Relaxed point defects in Y2Si2O7 (P21/c)

Each is one defect in a periodic cell, named by the atoms that it adds and removes. Nearby atoms may have rearranged, and its site needn't be the most stable one. Unless it was free, the lattice is the bulk crystal's, which may come from another functional.

One interstitial K atom (KO56Si16Y16, charge +1), loosely relaxed in r2SCAN:
89
Lattice="-8.8136 0 -5.5542 0 -10.8518 0 -1.1763 0 11.1256" pbc="T T T"
O -8.384 -8.685 -4.13
Si -8.268 -4.274 -3.785
O -5.904 -10.403 -3.566
O -8.655 -5.852 -3.411
Y -6.222 -1.716 -3.297
O -6.137 -7.457 -2.982
O -7.373 -3.588 -2.618
Y -7.367 -9.249 -2.238
Si -5.102 -6.68 -2.011
O -7.788 -0.569 -2.003
O -5.176 -2.215 -1.37
O -3.99 -7.645 -1.335
O -8.66 -7.481 -1.322
O -5.91 -5.883 -0.826
Si -4.002 -1.262 -0.774
Si -8.719 -1.117 -0.785
O -1.363 -5.996 -0.628
Y -1.786 -3.817 -0.483
Y -6.62 -3.74 -0.49
O -6.359 -8.907 -0.227
O -1.744 -8.905 -0.161
O -4.691 -0.075 0.117
O -0.042 -0.084 0.101
O -2.972 -2.037 0.209
O -7.776 -1.916 0.271
Y -7.349 -7.083 0.517
Y -2.949 -7.068 0.574
O -3.469 -4.901 0.846
Si -5.409 -9.672 0.861
Si -0.73 -9.66 0.856
O -8.103 -4.952 0.902
O -5.488 -3.195 1.336
O -8.969 -8.588 1.405
O -0.732 -3.347 1.421
O -4.285 -8.677 1.48
Si -4.328 -4.121 1.995
O -1.563 -10.267 2.123
O -6.356 -10.244 2.063
Si -8.977 -4.175 2.078
Y -2.066 -1.588 2.211
Y -6.805 -1.572 2.275
O -1.941 -7.431 2.531
O -6.735 -7.314 2.656
O -5.133 -5.212 2.946
O -7.955 -3.379 3.033
O -3.35 -3.262 2.955
Si -0.804 -6.548 3.276
Y -7.955 -9.168 3.352
Y -3.112 -9.142 3.407
Si -5.703 -6.569 3.65
O -8.422 -0.502 3.583
O -3.667 -0.452 3.556
O -1.467 -5.329 4.071
O -5.662 -2.131 4.112
O -1.054 -2.063 4.141
O -9.342 -7.582 4.212
O -4.488 -7.516 4.155
Si -4.557 -1.127 4.747
Si -9.246 -1.232 4.8
Y -2.411 -3.622 4.941
Y -6.914 -3.779 4.969
O -6.389 -6.061 5.064
O -7.068 -8.799 5.4
O -5.41 -10.825 5.51
O -0.644 -10.68 5.462
O -2.474 -8.731 5.542
O -8.192 -1.993 5.77
O -3.584 -1.858 5.826
O -8.602 -4.704 6.009
Y -8.34 -6.976 6.156
K -1.471 -6.444 6.223
Y -4.316 -7.069 6.298
O -3.866 -4.853 6.266
Si -6.186 -9.723 6.398
Si -1.367 -9.556 6.415
O -1.31 -3.257 6.931
O -5.967 -3.306 6.961
O -5.033 -8.864 7.161
Si -4.775 -4.249 7.504
O -2.12 -10.298 7.671
Y -2.67 -1.649 7.867
O -5.433 -5.673 8.085
O -2.752 -7.331 8.202
O -0.976 -5.317 8.509
O -3.849 -3.513 8.597
Y -3.755 -9.271 8.952
O -4.336 -0.585 9.114
Si -1.713 -6.603 9.238
O -1.592 -2.205 9.75

One interstitial K atom (KO56Si16Y16, charge -1), loosely relaxed in r2SCAN:
89
Lattice="-8.8136 0 -5.5542 0 -10.8518 0 -1.1763 0 11.1256" pbc="T T T"
O -8.333 -8.725 -4.128
Si -8.305 -4.216 -3.779
O -5.82 -10.397 -3.529
O -8.622 -5.795 -3.34
Y -6.151 -1.736 -3.34
O -6.087 -7.498 -3.017
O -7.355 -3.553 -2.647
Y -7.324 -9.276 -2.239
Si -5.093 -6.698 -2.026
O -7.732 -0.614 -2.001
O -5.084 -2.374 -1.452
O -3.999 -7.669 -1.342
O -8.645 -7.527 -1.348
O -5.964 -5.923 -0.889
Si -4.002 -1.333 -0.821
Si -8.642 -1.201 -0.783
O -1.32 -6.002 -0.559
Y -6.546 -3.808 -0.517
Y -1.733 -3.826 -0.471
O -6.331 -8.945 -0.22
O -1.721 -8.927 -0.15
O -4.908 -0.278 0.029
O -9.228 -10.816 0.092
O -0.024 -0.096 0.105
O -7.71 -2.064 0.221
O -2.932 -2.008 0.191
Y -7.36 -7.11 0.517
Y -3.073 -7.079 0.609
Si -5.399 -9.795 0.822
Si -0.704 -9.666 0.858
O -8.15 -5.005 0.851
O -3.41 -4.806 0.864
O -5.469 -3.186 1.325
O -4.104 -9.031 1.379
O -8.942 -8.619 1.453
O -0.791 -3.304 1.492
Si -8.995 -4.231 2.038
Si -4.314 -4.087 2.032
O -6.344 -10.277 2.065
O -1.472 -10.29 2.162
Y -2.068 -1.573 2.222
Y -6.83 -1.595 2.255
O -1.889 -7.441 2.49
O -6.747 -7.288 2.635
Si -5.176 -6.721 2.636
O -7.979 -3.408 2.982
O -3.332 -3.212 2.981
O -5.136 -5.073 3.115
Si -0.79 -6.565 3.288
Y -3.05 -9.194 3.388
Y -7.831 -9.088 3.394
O -8.385 -0.466 3.594
O -3.678 -0.479 3.56
O -4.478 -7.531 3.939
O -1.482 -5.382 4.112
O -5.679 -2.16 4.086
O -1.048 -2.063 4.159
O -9.266 -7.566 4.267
Si -4.572 -1.172 4.735
Si -9.213 -1.216 4.79
Y -6.928 -3.884 4.923
Y -2.417 -3.658 4.95
O -2.288 -8.973 5.411
O -6.932 -8.734 5.45
O -6.612 -5.944 5.463
O -5.439 -0.044 5.525
O -8.169 -1.982 5.762
O -3.591 -1.893 5.816
O -8.809 -4.607 5.927
Y -4.914 -6.953 5.974
Y -8.402 -6.9 6.201
K -1.718 -6.612 6.234
O -3.896 -4.908 6.255
Si -6.103 -9.729 6.426
Si -1.261 -9.662 6.438
O -5.933 -3.308 6.925
O -1.325 -3.283 6.918
O -4.896 -8.866 7.077
Si -4.765 -4.267 7.504
O -2.09 -10.356 7.673
Y -2.671 -1.666 7.859
O -5.433 -5.625 8.17
O -2.672 -7.421 8.341
O -0.991 -5.353 8.49
O -3.802 -3.535 8.578
Y -3.713 -9.232 8.92
O -4.354 -0.595 9.094
Si -1.673 -6.626 9.305
O -1.562 -2.188 9.734

One interstitial K atom (KO56Si16Y16, charge -3), loosely relaxed in r2SCAN:
89
Lattice="-8.8136 0 -5.5542 0 -10.8518 0 -1.1763 0 11.1256" pbc="T T T"
O -8.438 -8.576 -4.188
Si -8.347 -4.21 -3.604
Y -6.051 -1.37 -3.429
O -5.704 -10.009 -3.265
O -6.234 -7.224 -2.859
O -7.408 -3.395 -2.579
O -4.804 -5.09 -2.272
Y -7.394 -9.176 -2.245
O -7.738 -0.503 -2.004
Si -5.196 -6.638 -1.789
O -3.911 -7.557 -1.51
O -5.095 -2.065 -1.533
O -8.748 -7.597 -1.39
Si -3.921 -1.191 -0.854
Si -8.591 -1.216 -0.833
Y -6.11 -3.92 -0.722
Y -1.74 -3.867 -0.585
Y -9.296 -4.143 -0.541
O -1.426 -6.18 -0.397
O -5.762 -6.229 -0.32
O -6.461 -8.913 -0.244
O -1.86 -8.885 -0.179
O -4.647 -10.849 -0.025
O -0.039 -10.782 -0.013
O -7.716 -2.24 0.1
O -2.949 -2.018 0.132
O -9.241 -0.104 0.17
Y -7.651 -7.017 0.541
O -3.567 -4.821 0.458
Y -3.183 -7.077 0.592
Si -5.498 -9.716 0.768
Si -0.788 -9.575 0.819
O -0.675 -3.291 1.269
O -8.842 -5.397 1.397
O -5.518 -3.282 1.351
O -4.383 -8.765 1.468
O -8.928 -8.705 1.482
Si -4.254 -4.198 1.8
O -6.419 -10.443 1.897
O -1.554 -10.266 2.086
Y -6.906 -1.73 2.199
Y -2.032 -1.663 2.186
Si -9.304 -4.237 2.391
O -2.123 -7.404 2.549
O -6.649 -7.436 2.595
O -4.868 -5.479 2.633
O -3.158 -3.465 2.664
O -0.386 -5.341 2.834
O -8.062 -3.463 3.085
O -3.664 -0.714 3.272
Y -3.318 -9.321 3.37
Y -7.766 -9.228 3.369
O -8.407 -0.538 3.544
Si -1.106 -6.666 3.553
Si -5.66 -6.585 3.557
O -5.775 -2.067 4.144
O -0.969 -2.111 4.097
O -9.196 -7.457 4.223
O -4.493 -7.475 4.227
O -5.102 -10.171 4.591
Si -4.667 -0.915 4.6
O -6.544 -5.834 4.712
O -1.889 -5.966 4.813
Si -9.319 -1.162 4.753
K -3.706 -3.876 4.989
Y -7.157 -3.715 5.102
O -2.194 -8.994 5.33
O -7.073 -8.912 5.464
O -8.364 -1.963 5.805
O -3.719 -1.439 5.8
Y -3.421 -7.213 6.147
Y -8.075 -7.11 6.125
Si -5.991 -9.956 6.299
Si -1.225 -9.705 6.424
O -8.649 -4.93 6.352
O -4.406 -5.443 6.835
O -4.777 -8.872 6.875
O -5.982 -3.29 6.919
O -1.362 -3.242 7.004
O -2.12 -10.298 7.655
Y -2.759 -1.609 7.709
Si -5.033 -4.302 7.76
O -2.551 -7.356 8.256
O -3.902 -3.456 8.548
Y -3.82 -9.222 8.831
O -1.374 -5 9.089
O -4.225 -0.524 9.075
Si -1.72 -6.62 9.432
O -1.647 -2.122 9.677

One interstitial K atom (KO56Si16Y16, charge -2, atomic moments summing to 0.6 μB), relaxed in r2SCAN:
89
Lattice="-8.8136 0 -5.5542 0 -10.8518 0 -1.1763 0 11.1256" pbc="T T T"
O -8.325 -8.735 -4.143
Si -8.298 -4.208 -3.783
O -5.819 -10.407 -3.521
O -8.604 -5.788 -3.351
Y -6.155 -1.741 -3.332
O -6.061 -7.526 -3.084
O -7.36 -3.537 -2.646
Y -7.326 -9.256 -2.235
Si -5.106 -6.697 -2.077
O -7.735 -0.606 -1.993
O -5.071 -2.384 -1.452
O -4.034 -7.665 -1.361
O -8.602 -7.523 -1.359
O -6.036 -5.886 -1.039
Si -4.004 -1.331 -0.819
Si -8.639 -1.206 -0.779
O -1.328 -5.987 -0.563
Y -6.523 -3.822 -0.493
Y -1.748 -3.827 -0.461
O -6.347 -8.964 -0.223
O -1.729 -8.938 -0.152
O -4.926 -0.292 0.025
O -9.23 -10.842 0.118
O -0.033 -0.104 0.109
O -7.705 -2.072 0.22
O -2.927 -1.988 0.194
Y -7.278 -7.067 0.56
Y -3.141 -7.06 0.643
Si -5.417 -9.806 0.817
O -3.436 -4.771 0.85
Si -0.71 -9.665 0.859
O -8.163 -4.989 0.856
O -4.12 -9.052 1.374
O -5.472 -3.161 1.352
O -8.942 -8.639 1.477
O -0.792 -3.302 1.494
Si -9.007 -4.221 2.04
O -6.356 -10.294 2.061
Si -4.332 -4.092 2.051
O -1.473 -10.293 2.164
Y -2.077 -1.566 2.23
Y -6.844 -1.595 2.26
O -1.828 -7.47 2.484
Si -5.12 -6.726 2.62
O -6.695 -7.339 2.695
O -7.991 -3.409 2.993
O -3.331 -3.216 2.987
O -5.144 -5.06 3.152
Si -0.755 -6.574 3.284
Y -7.83 -9.08 3.389
Y -3.056 -9.148 3.381
O -8.392 -0.476 3.598
O -3.678 -0.464 3.564
O -4.487 -7.547 4.009
O -1.459 -5.386 4.101
O -5.676 -2.156 4.086
O -1.045 -2.065 4.159
O -9.283 -7.554 4.251
Si -4.568 -1.167 4.734
Si -9.219 -1.22 4.796
Y -6.912 -3.895 4.917
Y -2.404 -3.673 4.944
O -2.27 -8.992 5.408
O -6.952 -8.755 5.455
O -6.615 -5.94 5.486
O -5.445 -0.056 5.535
O -8.17 -1.981 5.769
O -3.584 -1.895 5.81
O -8.807 -4.592 5.917
Y -4.911 -6.955 6
Y -8.41 -6.901 6.184
K -1.67 -6.64 6.216
O -3.875 -4.898 6.248
Si -6.111 -9.736 6.429
Si -1.255 -9.671 6.451
O -5.923 -3.306 6.919
O -1.327 -3.262 6.921
O -4.894 -8.885 7.074
Si -4.753 -4.265 7.493
O -2.105 -10.356 7.681
Y -2.677 -1.659 7.862
O -5.407 -5.633 8.141
O -2.694 -7.403 8.324
O -1.012 -5.342 8.481
O -3.802 -3.531 8.577
Y -3.73 -9.21 8.936
O -4.363 -0.588 9.094
Si -1.696 -6.615 9.3
O -1.568 -2.191 9.736

One interstitial K atom (KO56Si16Y16, atomic moments summing to 0.8 μB), relaxed in r2SCAN:
89
Lattice="-8.8136 0 -5.5542 0 -10.8518 0 -1.1763 0 11.1256" pbc="T T T"
O -8.418 -8.684 -4.046
Si -8.301 -4.214 -3.716
O -5.842 -10.364 -3.576
O -8.671 -5.776 -3.285
Y -6.247 -1.662 -3.221
O -6.031 -7.441 -2.994
O -7.39 -3.527 -2.571
Y -7.304 -9.224 -2.216
Si -5.129 -6.639 -1.909
O -7.834 -0.517 -1.867
O -3.981 -7.568 -1.279
O -8.662 -7.548 -1.344
O -5.133 -2.229 -1.349
Si -3.958 -1.242 -0.796
O -6.027 -5.983 -0.735
Si -8.69 -1.254 -0.681
Y -1.622 -3.771 -0.57
Y -6.521 -3.84 -0.497
O -1.127 -5.985 -0.448
O -6.383 -8.893 -0.205
O -1.768 -8.81 -0.099
O -4.69 -0.047 0.054
O -7.677 -2.152 0.207
O -2.904 -1.976 0.193
Y -7.552 -7.107 0.547
O -3.347 -4.705 0.48
O -9.247 -0.243 0.474
Y -2.971 -6.973 0.629
Si -5.396 -9.658 0.849
Si -0.765 -9.619 0.868
O -8.137 -4.992 0.908
O -5.485 -3.34 1.401
O -8.971 -8.654 1.469
O -4.255 -8.686 1.461
O -0.759 -3.301 1.461
Si -4.188 -4.218 1.789
Si -9.024 -4.202 2.037
O -6.306 -10.291 2.052
O -1.582 -10.323 2.086
Y -6.826 -1.608 2.222
Y -2.115 -1.616 2.247
O -4.626 -5.753 2.263
O -6.629 -7.456 2.524
O -1.971 -7.369 2.595
O -3.328 -3.454 2.921
O -8.028 -3.362 3.008
Si -5.505 -6.623 3.329
Y -3.137 -9.179 3.4
Y -7.829 -9.144 3.401
Si -0.816 -6.539 3.369
O -3.714 -0.515 3.486
O -8.317 -0.464 3.6
O -5.705 -2.132 4.094
O -9.17 -7.524 4.203
O -4.513 -7.547 4.228
O -1.1 -2.069 4.2
O -1.415 -5.367 4.275
O -6.233 -5.664 4.418
Si -4.604 -1.115 4.711
Si -9.224 -1.12 4.79
Y -7.015 -3.68 4.996
Y -2.485 -3.675 4.998
O -2.138 -9.235 5.288
O -5.462 -10.751 5.383
O -6.959 -8.598 5.501
O -8.256 -1.885 5.841
O -3.643 -1.831 5.806
O -8.675 -4.64 6.055
Y -8.536 -6.917 6.23
K -2.134 -6.822 6.158
Y -5.343 -6.807 6.252
O -4.088 -4.85 6.303
Si -6.101 -9.671 6.405
Si -1.248 -9.758 6.501
O -1.352 -3.262 6.905
O -6.021 -3.184 7.006
O -4.896 -8.83 7.083
Si -4.844 -4.137 7.577
O -2.147 -10.261 7.769
Y -2.654 -1.58 7.82
O -5.563 -5.451 8.314
O -2.698 -7.385 8.453
O -1.051 -5.3 8.488
O -3.815 -3.416 8.575
Y -3.766 -9.192 8.97
O -4.337 -0.564 9.072
Si -1.627 -6.604 9.323
O -1.552 -2.085 9.707
O -1.183 -10.764 11.115
